Relaxed surfaces of Dy3RuGa3 (C2/m)

Miller indices refer to the conventional cell with roughly a = 10.9 Å, b = 4.2 Å, c = 14.3 Å, beta = 109.7°. A slab's termination, or an adsorbate's site, needn't be the most stable one. Unless it was free, the lattice is the bulk crystal's, which may come from another functional.

A (20-1) slab (12 Dy, 12 Ga and 4 Ru atoms), relaxed in RPBE:
28
Lattice="4.2599 0 0 2.1299 13.5979 0 0 0 24.3156" pbc="T T F"
Dy 2.131 8.429 7.881
Dy 2.131 12.612 7.895
Ga 4.261 6.177 7.981
Dy 4.26 3.218 8.15
Ga 4.26 10.478 8.505
Ga 2.131 1.047 8.578
Ru 2.131 5.462 9.061
Ru 4.259 8.081 9.744
Ga 4.259 12.532 10.196
Ga 2.13 3.106 10.316
Dy 2.131 10.335 10.771
Ga 2.13 7.282 10.886
Dy 4.26 0.953 10.996
Dy 4.26 5.094 11.174
Dy 4.26 8.257 13.142
Dy 4.26 12.398 13.319
Ga 2.13 6.068 13.43
Dy 2.129 3.015 13.545
Ga 2.13 10.244 13.999
Ga 4.26 0.818 14.12
Ru 4.261 5.27 14.572
Ru 2.128 7.889 15.254
Ga 2.129 12.303 15.737
Ga 4.26 2.872 15.811
Dy 4.26 10.132 16.166
Ga 4.258 7.173 16.334
Dy 2.129 0.739 16.42
Dy 2.129 4.921 16.435

A (20-1) slab with N added as an adsorbate (24 Dy, 24 Ga, 1 N and 8 Ru atoms), relaxed in RPBE with the first 30 atoms held:
57
Lattice="8.5198 0 0 2.1299 13.5979 0 0 0 24.3156" pbc="T T F"
Dy 2.131 8.429 6.631
Dy 6.39 8.429 6.631
Dy 2.131 12.612 6.645
Dy 6.39 12.612 6.645
Ga 4.261 6.177 6.731
Ga 8.521 6.177 6.731
Dy 4.26 3.218 6.9
Dy 8.52 3.218 6.9
Ga 2.131 1.047 7.328
Ga 6.391 1.047 7.328
Ga 4.26 10.478 7.255
Ga 8.52 10.478 7.255
Ru 2.131 5.462 7.811
Ru 6.391 5.462 7.811
Ru 4.259 8.081 8.494
Ru 8.519 8.081 8.494
Ga 4.259 12.532 8.946
Ga 8.519 12.532 8.946
Ga 2.13 3.106 9.066
Ga 6.39 3.106 9.066
Dy 2.131 10.335 9.521
Dy 6.39 10.335 9.521
Ga 2.13 7.282 9.636
Ga 6.39 7.282 9.636
Dy 4.26 0.953 9.746
Dy 8.52 0.953 9.746
Dy 4.26 5.094 9.924
Dy 8.52 5.094 9.924
Dy 4.26 8.257 11.892
Dy 8.519 8.257 11.892
Dy 4.259 12.351 12.035
Dy 8.518 12.397 12.042
Ga 2.13 6.094 12.155
Ga 6.391 6.053 12.205
Dy 2.125 3.048 12.28
Dy 6.385 3.004 12.415
Ga 2.127 10.235 12.735
Ga 6.393 10.241 12.735
Ga 4.217 0.774 12.84
Ga 8.56 0.773 12.836
Ru 4.222 5.296 13.324
Ru 8.563 5.294 13.326
Ru 2.122 7.903 14.008
Ru 6.381 7.916 13.988
Ga 2.153 12.28 14.465
Ga 6.362 12.275 14.467
Ga 4.185 2.904 14.567
Ga 8.587 2.902 14.567
N 6.389 2.774 14.767
Dy 4.254 10.137 14.91
Dy 8.527 10.145 14.905
Ga 4.265 7.196 15.073
Ga 8.5 7.199 15.075
Dy 2.129 0.671 15.155
Dy 6.385 0.662 15.196
Dy 6.387 4.924 15.247
Dy 2.124 5.023 15.21

A (20-1) slab with N added as an adsorbate (24 Dy, 24 Ga, 1 N and 8 Ru atoms), relaxed in RPBE with the first 30 atoms held:
57
Lattice="8.5198 0 0 2.1299 13.5979 0 0 0 24.3156" pbc="T T F"
Dy 2.131 8.429 6.631
Dy 6.39 8.429 6.631
Dy 2.131 12.612 6.645
Dy 6.39 12.612 6.645
Ga 4.261 6.177 6.731
Ga 8.521 6.177 6.731
Dy 4.26 3.218 6.9
Dy 8.52 3.218 6.9
Ga 2.131 1.047 7.328
Ga 6.391 1.047 7.328
Ga 4.26 10.478 7.255
Ga 8.52 10.478 7.255
Ru 2.131 5.462 7.811
Ru 6.391 5.462 7.811
Ru 4.259 8.081 8.494
Ru 8.519 8.081 8.494
Ga 4.259 12.532 8.946
Ga 8.519 12.532 8.946
Ga 2.13 3.106 9.066
Ga 6.39 3.106 9.066
Dy 2.131 10.335 9.521
Dy 6.39 10.335 9.521
Ga 2.13 7.282 9.636
Ga 6.39 7.282 9.636
Dy 4.26 0.953 9.746
Dy 8.52 0.953 9.746
Dy 4.26 5.094 9.924
Dy 8.52 5.094 9.924
Dy 4.26 8.257 11.892
Dy 8.519 8.257 11.892
Dy 4.26 12.376 12.056
Ga 2.138 6.104 12.184
Ga 6.379 6.077 12.185
Dy 8.517 12.412 12.239
Dy 6.407 3.018 12.289
Dy 2.108 3.07 12.274
Ga 2.154 10.205 12.742
Ga 6.364 10.207 12.742
Ga 4.195 0.885 12.84
Ga 8.581 0.868 12.853
Ru 8.523 5.213 13.267
Ru 4.255 5.324 13.363
Ru 2.22 7.876 14.044
Ru 6.295 7.883 14.03
Ga 4.235 2.914 14.541
Ga 2.278 12.346 14.536
Ga 6.241 12.352 14.53
Ga 8.537 2.876 14.565
N 8.518 12.3 14.553
Dy 4.258 10.017 14.937
Ga 8.515 7.176 14.955
Dy 8.523 10.136 14.958
Dy 6.378 0.761 15.245
Dy 2.137 0.858 15.239
Dy 2.109 4.928 15.198
Dy 6.405 4.927 15.18
Ga 4.26 7.097 15.265

A (20-1) slab with H added as an adsorbate (24 Dy, 24 Ga, 1 H and 8 Ru atoms), relaxed in RPBE with the first 30 atoms held:
57
Lattice="8.5198 0 0 2.1299 13.5979 0 0 0 24.3156" pbc="T T F"
Dy 2.131 8.429 6.631
Dy 6.39 8.429 6.631
Dy 2.131 12.612 6.645
Dy 6.39 12.612 6.645
Ga 4.261 6.177 6.731
Ga 8.521 6.177 6.731
Dy 4.26 3.218 6.9
Dy 8.52 3.218 6.9
Ga 2.131 1.047 7.328
Ga 6.391 1.047 7.328
Ga 4.26 10.478 7.255
Ga 8.52 10.478 7.255
Ru 2.131 5.462 7.811
Ru 6.391 5.462 7.811
Ru 4.259 8.081 8.494
Ru 8.519 8.081 8.494
Ga 4.259 12.532 8.946
Ga 8.519 12.532 8.946
Ga 2.13 3.106 9.066
Ga 6.39 3.106 9.066
Dy 2.131 10.335 9.521
Dy 6.39 10.335 9.521
Ga 2.13 7.282 9.636
Ga 6.39 7.282 9.636
Dy 4.26 0.953 9.746
Dy 8.52 0.953 9.746
Dy 4.26 5.094 9.924
Dy 8.52 5.094 9.924
Dy 4.26 8.257 11.892
Dy 8.519 8.257 11.892
Dy 4.269 12.386 12.073
Dy 8.505 12.385 12.073
Ga 2.129 6.106 12.224
Ga 6.39 6.072 12.191
Dy 2.127 3.023 12.298
Dy 6.384 3.025 12.295
Ga 2.128 10.233 12.701
Ga 6.389 10.235 12.759
Ga 4.254 0.819 12.87
Ga 8.519 0.818 12.856
Ru 4.252 5.284 13.341
Ru 8.528 5.286 13.343
Ru 6.384 7.895 14.003
Ru 2.123 7.953 14.257
Ga 2.125 12.312 14.448
Ga 6.387 12.297 14.491
Ga 4.246 2.862 14.559
Ga 8.524 2.855 14.558
Dy 4.214 10.1 14.914
Dy 8.561 10.099 14.915
Ga 4.315 7.123 15.129
Ga 8.452 7.124 15.131
Dy 2.135 0.723 15.173
Dy 6.379 0.731 15.169
Dy 2.126 4.928 15.206
Dy 6.386 4.852 15.211
H 2.128 9.082 15.548

A (20-1) slab with H added as an adsorbate (24 Dy, 24 Ga, 1 H and 8 Ru atoms), relaxed in RPBE with the first 30 atoms held:
57
Lattice="8.5198 0 0 2.1299 13.5979 0 0 0 24.3156" pbc="T T F"
Dy 2.131 8.429 6.631
Dy 6.39 8.429 6.631
Dy 2.131 12.612 6.645
Dy 6.39 12.612 6.645
Ga 4.261 6.177 6.731
Ga 8.521 6.177 6.731
Dy 4.26 3.218 6.9
Dy 8.52 3.218 6.9
Ga 2.131 1.047 7.328
Ga 6.391 1.047 7.328
Ga 4.26 10.478 7.255
Ga 8.52 10.478 7.255
Ru 2.131 5.462 7.811
Ru 6.391 5.462 7.811
Ru 4.259 8.081 8.494
Ru 8.519 8.081 8.494
Ga 4.259 12.532 8.946
Ga 8.519 12.532 8.946
Ga 2.13 3.106 9.066
Ga 6.39 3.106 9.066
Dy 2.131 10.335 9.521
Dy 6.39 10.335 9.521
Ga 2.13 7.282 9.636
Ga 6.39 7.282 9.636
Dy 4.26 0.953 9.746
Dy 8.52 0.953 9.746
Dy 4.26 5.094 9.924
Dy 8.52 5.094 9.924
Dy 4.26 8.257 11.892
Dy 8.519 8.257 11.892
Dy 4.283 12.405 12.085
Dy 8.494 12.403 12.086
Ga 2.137 6.074 12.171
Ga 6.384 6.08 12.173
Dy 2.232 3.004 12.285
Dy 6.276 3.012 12.285
Ga 2.134 10.222 12.706
Ga 8.515 0.817 12.818
Ga 6.385 10.252 12.759
Ga 4.259 0.817 12.955
Ru 4.262 5.23 13.317
Ru 8.521 5.353 13.32
Ru 2.098 7.893 14.01
Ru 6.403 7.888 14.02
Ga 8.514 2.986 14.325
Ga 2.128 12.249 14.383
Ga 6.387 12.344 14.551
Ga 4.257 2.81 14.68
Dy 8.516 10.135 14.907
Dy 4.267 10.161 14.918
Ga 4.249 7.207 15.058
Dy 2.16 4.971 15.156
Dy 6.349 4.972 15.16
Ga 8.513 7.194 15.153
Dy 1.952 0.744 15.262
Dy 6.563 0.743 15.263
H 8.518 0.957 16.26

A (20-1) slab with OH added as an adsorbate (24 Dy, 24 Ga, 1 H, 1 O and 8 Ru atoms), relaxed in RPBE with the first 30 atoms held:
58
Lattice="8.5198 0 0 2.1299 13.5979 0 0 0 24.3156" pbc="T T F"
Dy 2.131 8.429 6.631
Dy 6.39 8.429 6.631
Dy 2.131 12.612 6.645
Dy 6.39 12.612 6.645
Ga 4.261 6.177 6.731
Ga 8.521 6.177 6.731
Dy 4.26 3.218 6.9
Dy 8.52 3.218 6.9
Ga 2.131 1.047 7.328
Ga 6.391 1.047 7.328
Ga 4.26 10.478 7.255
Ga 8.52 10.478 7.255
Ru 2.131 5.462 7.811
Ru 6.391 5.462 7.811
Ru 4.259 8.081 8.494
Ru 8.519 8.081 8.494
Ga 4.259 12.532 8.946
Ga 8.519 12.532 8.946
Ga 2.13 3.106 9.066
Ga 6.39 3.106 9.066
Dy 2.131 10.335 9.521
Dy 6.39 10.335 9.521
Ga 2.13 7.282 9.636
Ga 6.39 7.282 9.636
Dy 4.26 0.953 9.746
Dy 8.52 0.953 9.746
Dy 4.26 5.094 9.924
Dy 8.52 5.094 9.924
Dy 4.26 8.257 11.892
Dy 8.519 8.257 11.892
Dy 4.218 12.409 12.081
Dy 8.556 12.412 12.081
Ga 2.119 6.078 12.175
Ga 6.403 6.081 12.181
Dy 1.985 2.997 12.288
Dy 6.525 2.993 12.291
Ga 6.396 10.226 12.666
Ga 4.255 0.829 12.795
Ga 2.121 10.253 12.773
Ga 8.52 0.805 12.994
Ru 8.523 5.167 13.305
Ru 4.263 5.398 13.33
Ru 2.183 7.889 14.02
Ru 6.317 7.912 14.028
Ga 4.255 3.028 14.274
Ga 6.384 12.229 14.309
Ga 2.127 12.342 14.593
Ga 8.517 2.761 14.741
Dy 4.276 10.12 14.907
Dy 8.503 10.168 14.918
Ga 8.51 7.211 14.98
Dy 2.078 4.969 15.161
Dy 6.43 4.97 15.163
Ga 4.251 7.174 15.23
Dy 2.398 0.725 15.355
Dy 6.114 0.72 15.355
O 4.257 0.942 16.731
H 4.257 1.82 17.157

A (20-1) slab with OH added as an adsorbate (24 Dy, 24 Ga, 1 H, 1 O and 8 Ru atoms), relaxed in RPBE with the first 30 atoms held:
58
Lattice="8.5198 0 0 2.1299 13.5979 0 0 0 24.3156" pbc="T T F"
Dy 2.131 8.429 6.631
Dy 6.39 8.429 6.631
Dy 2.131 12.612 6.645
Dy 6.39 12.612 6.645
Ga 4.261 6.177 6.731
Ga 8.521 6.177 6.731
Dy 4.26 3.218 6.9
Dy 8.52 3.218 6.9
Ga 2.131 1.047 7.328
Ga 6.391 1.047 7.328
Ga 4.26 10.478 7.255
Ga 8.52 10.478 7.255
Ru 2.131 5.462 7.811
Ru 6.391 5.462 7.811
Ru 4.259 8.081 8.494
Ru 8.519 8.081 8.494
Ga 4.259 12.532 8.946
Ga 8.519 12.532 8.946
Ga 2.13 3.106 9.066
Ga 6.39 3.106 9.066
Dy 2.131 10.335 9.521
Dy 6.39 10.335 9.521
Ga 2.13 7.282 9.636
Ga 6.39 7.282 9.636
Dy 4.26 0.953 9.746
Dy 8.52 0.953 9.746
Dy 4.26 5.094 9.924
Dy 8.52 5.094 9.924
Dy 4.26 8.257 11.892
Dy 8.519 8.257 11.892
Dy 4.258 12.429 12.079
Dy 8.517 12.381 12.056
Ga 2.13 6.068 12.185
Ga 6.39 6.077 12.182
Dy 2.123 2.994 12.28
Dy 6.387 3.027 12.276
Ga 2.137 10.247 12.733
Ga 6.383 10.242 12.738
Ga 4.282 0.821 12.857
Ga 8.492 0.823 12.857
Ru 4.259 5.261 13.327
Ru 8.521 5.267 13.329
Ru 2.118 7.9 14.004
Ru 6.381 7.887 14.016
Ga 4.258 2.872 14.526
Ga 8.511 2.874 14.528
Ga 2.128 12.305 14.452
Ga 6.386 12.303 14.454
Dy 4.26 10.138 14.914
Dy 8.524 10.136 14.912
Dy 6.388 0.721 15.148
Ga 4.244 7.181 15.087
Ga 8.516 7.18 15.092
Dy 2.125 4.926 15.189
Dy 6.383 4.941 15.172
Dy 2.128 0.724 15.557
O 2.135 0.736 17.597
H 2.141 0.71 18.559
